Relaxed structures from a DFT study of these cases:
- the W-Cl pair (W on Cu's site and Cl on Cu's site) in Cu (Fm-3m); 108-site supercell
- W on Cu's site in Cu (Fm-3m); 108-site supercell
- Cl on Cu's site in Cu (Fm-3m); 108-site supercell

They can include metastable forms, forms that only their symmetry keeps from distorting, and reference structures, such as a clean host or a free molecule. Many lattices were held, and may come from another functional. Learned potentials proposed many of the starting structures, and made any amorphous part.

A supercell with W in place of Cu and Cl in place of Cu (1 Cl, 106 Cu and 1 W atoms), relaxed in r2SCAN:
108
Lattice="0 0 10.7158 10.7158 0 0 0 10.7158 0" pbc="T T T"
Cu 0.034 0.05 0
Cu 3.565 0.006 0
Cu 1.8 1.804 0
Cu 5.339 1.805 0
Cu 8.957 1.815 0
Cu 0.017 3.582 0
Cu 3.569 3.575 0
Cu 7.139 3.579 0
Cu 1.816 5.328 0
Cu 5.339 5.344 0
Cu 8.934 5.346 0
Cu 0.088 7.062 0
Cu 3.561 7.128 0
Cu 7.085 7.1 0
Cu 1.795 8.93 0
Cu 5.324 8.905 0
Cl 8.871 8.903 0
W 7.173 10.691 0
Cu 1.784 0.008 1.79
Cu 5.328 0.011 1.809
Cu 0.016 1.809 1.806
Cu 3.562 1.796 1.793
Cu 7.135 1.818 1.81
Cu 1.795 3.572 1.792
Cu 5.346 3.583 1.794
Cu 8.936 3.583 1.797
Cu 0.018 5.342 1.795
Cu 3.569 5.349 1.793
Cu 7.136 5.358 1.792
Cu 1.802 7.128 1.797
Cu 5.332 7.128 1.808
Cu 0.067 8.917 1.849
Cu 3.56 8.926 1.797
Cu 8.962 0.087 1.922
Cu 8.947 7.074 1.856
Cu 7.055 8.9 1.928
Cu 0.026 0.005 3.602
Cu 3.555 0.012 3.578
Cu 7.13 0.016 3.603
Cu 1.794 1.796 3.579
Cu 5.341 1.803 3.583
Cu 8.933 1.837 3.618
Cu 0.017 3.577 3.58
Cu 3.568 3.574 3.576
Cu 7.132 3.589 3.579
Cu 1.795 5.348 3.577
Cu 5.346 5.35 3.58
Cu 8.938 5.334 3.594
Cu 0.018 7.128 3.583
Cu 3.565 7.127 3.581
Cu 7.138 7.118 3.604
Cu 1.809 8.923 3.593
Cu 5.307 8.927 3.619
Cu 8.943 8.918 3.608
Cu 1.797 0.009 5.358
Cu 5.335 0.017 5.358
Cu 8.934 0.013 5.358
Cu 0.017 1.799 5.358
Cu 3.564 1.799 5.358
Cu 7.128 1.809 5.358
Cu 1.796 3.574 5.358
Cu 5.343 3.579 5.358
Cu 8.935 3.593 5.358
Cu 0.019 5.348 5.358
Cu 3.568 5.347 5.358
Cu 7.136 5.347 5.358
Cu 1.794 7.126 5.358
Cu 5.343 7.128 5.358
Cu 8.944 7.121 5.358
Cu 0.024 8.918 5.358
Cu 3.551 8.926 5.358
Cu 7.132 8.927 5.358
Cu 0.026 0.005 7.114
Cu 3.555 0.012 7.138
Cu 7.13 0.016 7.113
Cu 1.794 1.796 7.137
Cu 5.341 1.803 7.133
Cu 8.933 1.837 7.097
Cu 0.017 3.577 7.135
Cu 3.568 3.574 7.14
Cu 7.132 3.589 7.137
Cu 1.795 5.348 7.139
Cu 5.346 5.35 7.136
Cu 8.938 5.334 7.122
Cu 0.018 7.128 7.133
Cu 3.565 7.127 7.135
Cu 7.138 7.118 7.112
Cu 1.809 8.923 7.123
Cu 5.307 8.927 7.097
Cu 8.943 8.918 7.107
Cu 8.962 0.087 8.794
Cu 7.055 8.9 8.788
Cu 1.784 0.008 8.926
Cu 5.328 0.011 8.906
Cu 0.016 1.809 8.91
Cu 3.562 1.796 8.923
Cu 7.135 1.818 8.906
Cu 1.795 3.572 8.924
Cu 5.346 3.583 8.922
Cu 8.936 3.583 8.919
Cu 0.018 5.342 8.921
Cu 3.569 5.349 8.923
Cu 7.136 5.358 8.924
Cu 1.802 7.128 8.919
Cu 5.332 7.128 8.908
Cu 8.947 7.074 8.86
Cu 0.067 8.917 8.867
Cu 3.56 8.926 8.918

A supercell with W in place of Cu and Cl in place of Cu (1 Cl, 106 Cu and 1 W atoms), relaxed in r2SCAN:
108
Lattice="0 0 10.7158 10.7158 0 0 0 10.7158 0" pbc="T T T"
Cl 3.211 0 0
W 7.175 0 0
Cu 10.672 0 0
Cu 8.961 1.833 0
Cu 1.712 1.884 0
Cu 5.394 1.853 0
Cu 3.572 3.6 0
Cu 7.169 3.603 0
Cu 10.708 3.611 0
Cu 1.784 5.358 0
Cu 5.369 5.358 0
Cu 8.937 5.358 0
Cu 3.572 7.116 0
Cu 7.169 7.113 0
Cu 10.708 7.105 0
Cu 1.712 8.832 0
Cu 5.394 8.863 0
Cu 8.961 8.883 0
Cu 8.961 0 1.833
Cu 7.155 1.822 1.822
Cu 10.709 1.807 1.807
Cu 1.781 3.593 1.805
Cu 5.359 3.592 1.799
Cu 8.932 3.59 1.804
Cu 3.571 5.358 1.798
Cu 7.146 5.358 1.796
Cu 10.712 5.358 1.802
Cu 1.781 7.123 1.805
Cu 5.359 7.123 1.799
Cu 8.932 7.126 1.804
Cu 7.155 8.894 1.822
Cu 10.709 8.908 1.807
Cu 1.712 0 1.884
Cu 5.394 0 1.853
Cu 3.581 1.851 1.851
Cu 3.581 8.865 1.851
Cu 3.572 0 3.6
Cu 7.169 0 3.603
Cu 10.708 0 3.611
Cu 1.781 1.805 3.593
Cu 5.359 1.799 3.592
Cu 8.932 1.804 3.59
Cu 3.57 3.596 3.596
Cu 7.144 3.589 3.589
Cu 10.711 3.584 3.584
Cu 1.779 5.358 3.583
Cu 5.361 5.358 3.582
Cu 8.929 5.358 3.584
Cu 3.57 7.12 3.596
Cu 7.144 7.126 3.589
Cu 10.711 7.132 3.584
Cu 1.781 8.911 3.593
Cu 5.359 8.917 3.592
Cu 8.932 8.911 3.59
Cu 1.784 0 5.358
Cu 5.369 0 5.358
Cu 8.937 0 5.358
Cu 3.571 1.798 5.358
Cu 7.146 1.796 5.358
Cu 10.712 1.802 5.358
Cu 1.779 3.583 5.358
Cu 5.361 3.582 5.358
Cu 8.929 3.584 5.358
Cu 3.568 5.358 5.358
Cu 7.146 5.358 5.358
Cu 10.711 5.358 5.358
Cu 1.779 7.133 5.358
Cu 5.361 7.134 5.358
Cu 8.929 7.132 5.358
Cu 3.571 8.918 5.358
Cu 7.146 8.92 5.358
Cu 10.712 8.914 5.358
Cu 3.572 0 7.116
Cu 7.169 0 7.113
Cu 10.708 0 7.105
Cu 1.781 1.805 7.123
Cu 5.359 1.799 7.123
Cu 8.932 1.804 7.126
Cu 3.57 3.596 7.12
Cu 7.144 3.589 7.126
Cu 10.711 3.584 7.132
Cu 1.779 5.358 7.133
Cu 5.361 5.358 7.134
Cu 8.929 5.358 7.132
Cu 3.57 7.12 7.12
Cu 7.144 7.126 7.126
Cu 10.711 7.132 7.132
Cu 1.781 8.911 7.123
Cu 5.359 8.917 7.123
Cu 8.932 8.911 7.126
Cu 1.712 0 8.832
Cu 5.394 0 8.863
Cu 8.961 0 8.883
Cu 7.155 1.822 8.894
Cu 10.709 1.807 8.908
Cu 3.581 1.851 8.865
Cu 1.781 3.593 8.911
Cu 5.359 3.592 8.917
Cu 8.932 3.59 8.911
Cu 3.571 5.358 8.918
Cu 7.146 5.358 8.92
Cu 10.712 5.358 8.914
Cu 1.781 7.123 8.911
Cu 5.359 7.123 8.917
Cu 8.932 7.126 8.911
Cu 3.581 8.865 8.865
Cu 7.155 8.894 8.894
Cu 10.709 8.908 8.908

A supercell with W in place of Cu and Cl in place of Cu (1 Cl, 106 Cu and 1 W atoms), relaxed in r2SCAN:
108
Lattice="0 0 10.7158 10.7158 0 0 0 10.7158 0" pbc="T T T"
Cu 1.812 1.789 0.024
Cu 5.305 1.813 0.029
Cu 8.956 1.812 0.002
Cu 0.02 3.592 0.013
Cu 3.561 3.594 0.005
Cu 7.134 3.593 0.012
Cu 1.792 5.364 0.005
Cu 5.349 5.366 0.005
Cu 8.933 5.384 0.024
Cu 0.022 7.133 0.005
Cu 3.558 7.13 0.005
Cu 7.135 7.137 0.005
Cu 1.795 8.921 0.005
Cu 5.322 8.893 0.002
Cu 8.957 8.877 0.029
Cu 0.021 10.706 0.012
Cu 3.565 10.706 0.005
W 7.137 10.709 0.011
Cu 0.02 1.794 1.792
Cu 3.56 1.795 1.8
Cu 7.135 1.818 1.809
Cu 1.795 3.588 1.786
Cu 5.343 3.595 1.794
Cu 8.938 3.592 1.792
Cu 0.016 5.367 1.786
Cu 3.567 5.366 1.79
Cu 7.134 5.367 1.788
Cu 1.794 7.139 1.79
Cu 5.341 7.135 1.794
Cu 8.939 7.132 1.8
Cu 0.023 8.915 1.794
Cu 3.563 8.912 1.794
Cu 7.133 8.89 1.817
Cu 1.795 10.706 1.788
Cu 5.318 10.705 1.817
Cu 8.962 10.707 1.809
Cu 8.937 1.793 3.547
Cu 1.807 1.791 3.555
Cu 5.329 1.794 3.56
Cu 0.016 3.588 3.556
Cu 3.568 3.585 3.57
Cu 7.132 3.594 3.571
Cu 1.792 5.364 3.57
Cu 5.346 5.366 3.571
Cu 8.935 5.379 3.555
Cu 0.013 7.14 3.57
Cu 3.567 7.139 3.571
Cu 7.134 7.132 3.582
Cu 1.794 8.918 3.571
Cu 5.342 8.914 3.579
Cu 8.938 8.9 3.56
Cu 0.022 10.704 3.571
Cu 3.56 10.706 3.582
Cu 7.134 10.706 3.56
Cu 0.079 1.789 5.282
Cu 3.568 1.788 5.348
Cu 7.073 1.782 5.293
Cu 8.933 3.651 5.282
Cu 8.932 7.14 5.348
Cu 8.926 10.645 5.293
Cu 1.798 3.585 5.351
Cu 5.342 3.585 5.35
Cu 0.013 5.37 5.351
Cu 3.569 5.363 5.35
Cu 7.132 5.368 5.353
Cu 1.791 7.141 5.35
Cu 5.347 7.138 5.351
Cu 0.013 8.914 5.35
Cu 3.566 8.919 5.351
Cu 7.132 8.918 5.355
Cu 1.796 10.704 5.353
Cu 5.346 10.704 5.355
Cl 8.972 1.829 6.993
Cu 1.808 1.789 7.14
Cu 5.331 1.795 7.137
Cu 0.065 3.637 7.15
Cu 3.567 3.585 7.14
Cu 7.082 3.641 7.14
Cu 1.805 5.376 7.139
Cu 5.331 5.378 7.14
Cu 8.933 5.38 7.14
Cu 0.013 7.138 7.14
Cu 3.564 7.136 7.14
Cu 7.133 7.13 7.132
Cu 1.806 8.902 7.14
Cu 5.326 8.898 7.134
Cu 8.939 8.902 7.137
Cu 0.069 10.654 7.14
Cu 3.558 10.705 7.132
Cu 7.085 10.657 7.157
Cu 3.562 1.795 8.93
Cu 1.798 3.585 8.935
Cu 5.336 3.591 8.932
Cu 0.013 5.37 8.935
Cu 3.566 5.364 8.933
Cu 7.136 5.369 8.935
Cu 1.792 7.137 8.933
Cu 5.343 7.134 8.929
Cu 8.939 7.134 8.93
Cu 0.019 8.908 8.932
Cu 3.562 8.915 8.929
Cu 7.142 8.887 8.909
Cu 1.797 10.708 8.935
Cu 5.316 10.714 8.909
Cu 0.072 1.794 8.987
Cu 7.086 1.831 8.959
Cu 8.938 3.644 8.987
Cu 8.975 10.657 8.959

A supercell with W in place of Cu and Cl in place of Cu (1 Cl, 106 Cu and 1 W atoms), relaxed in r2SCAN:
108
Lattice="0 0 10.7158 10.7158 0 0 0 10.7158 0" pbc="T T T"
Cu 0.016 0.026 0
Cu 3.589 0.022 0
W 7.133 0.011 0
Cu 1.798 1.791 0
Cu 5.323 1.82 0
Cu 8.957 1.818 0
Cu 0.018 3.575 0
Cu 3.575 3.569 0
Cu 7.122 3.555 0
Cu 1.829 5.315 0
Cu 5.353 5.346 0
Cu 8.875 5.288 0
Cu 3.569 7.126 0
Cu 7.118 7.128 0
Cl 10.611 7.249 0
Cu 5.325 8.903 0
Cu 8.91 8.95 0
Cu 1.856 8.985 0
Cu 1.798 0.015 1.797
Cu 5.328 0.006 1.822
Cu 8.956 0.013 1.823
Cu 0.015 1.8 1.805
Cu 3.567 1.797 1.803
Cu 7.138 1.816 1.822
Cu 1.795 3.57 1.796
Cu 5.347 3.577 1.803
Cu 8.931 3.572 1.807
Cu 3.574 5.349 1.796
Cu 7.129 5.346 1.797
Cu 5.344 7.129 1.805
Cu 3.572 8.929 1.807
Cu 7.13 8.903 1.823
Cu 0.011 5.295 1.852
Cu 1.849 7.133 1.852
Cu 8.869 7.119 1.876
Cu 0.024 8.991 1.876
Cu 0.013 0.026 3.607
Cu 3.566 0.009 3.591
Cu 7.139 0.005 3.582
Cu 1.797 1.794 3.583
Cu 5.35 1.794 3.59
Cu 8.929 1.797 3.589
Cu 0.005 3.555 3.6
Cu 3.572 3.572 3.582
Cu 7.135 3.578 3.591
Cu 5.35 5.347 3.583
Cu 8.925 5.345 3.594
Cu 1.793 5.35 3.589
Cu 0.006 7.137 3.597
Cu 3.589 7.139 3.6
Cu 7.118 7.131 3.607
Cu 1.799 8.934 3.594
Cu 5.347 8.931 3.589
Cu 8.93 8.93 3.599
Cu 1.795 0.012 5.358
Cu 5.355 0.008 5.358
Cu 8.923 0.009 5.358
Cu 0.005 1.792 5.358
Cu 3.576 1.793 5.358
Cu 7.136 1.788 5.358
Cu 1.794 3.571 5.358
Cu 5.351 3.568 5.358
Cu 8.925 3.572 5.358
Cu 0.005 5.348 5.358
Cu 3.573 5.35 5.358
Cu 7.132 5.349 5.358
Cu 1.796 7.139 5.358
Cu 5.352 7.139 5.358
Cu 8.924 7.137 5.358
Cu 0.007 8.936 5.358
Cu 3.572 8.934 5.358
Cu 7.135 8.937 5.358
Cu 0.013 0.026 7.109
Cu 3.566 0.009 7.125
Cu 7.139 0.005 7.133
Cu 1.797 1.794 7.132
Cu 5.35 1.794 7.126
Cu 8.929 1.797 7.127
Cu 0.005 3.555 7.115
Cu 3.572 3.572 7.134
Cu 7.135 3.578 7.125
Cu 5.35 5.347 7.132
Cu 8.925 5.345 7.122
Cu 1.793 5.35 7.127
Cu 0.006 7.137 7.119
Cu 3.589 7.139 7.115
Cu 7.118 7.131 7.109
Cu 1.799 8.934 7.122
Cu 5.347 8.931 7.127
Cu 8.93 8.93 7.117
Cu 8.869 7.119 8.84
Cu 0.024 8.991 8.84
Cu 1.798 0.015 8.919
Cu 5.328 0.006 8.894
Cu 8.956 0.013 8.893
Cu 0.015 1.8 8.911
Cu 3.567 1.797 8.913
Cu 7.138 1.816 8.894
Cu 1.795 3.57 8.919
Cu 5.347 3.577 8.913
Cu 8.931 3.572 8.909
Cu 0.011 5.295 8.864
Cu 3.574 5.349 8.919
Cu 7.129 5.346 8.919
Cu 1.849 7.133 8.864
Cu 5.344 7.129 8.911
Cu 3.572 8.929 8.909
Cu 7.13 8.903 8.893
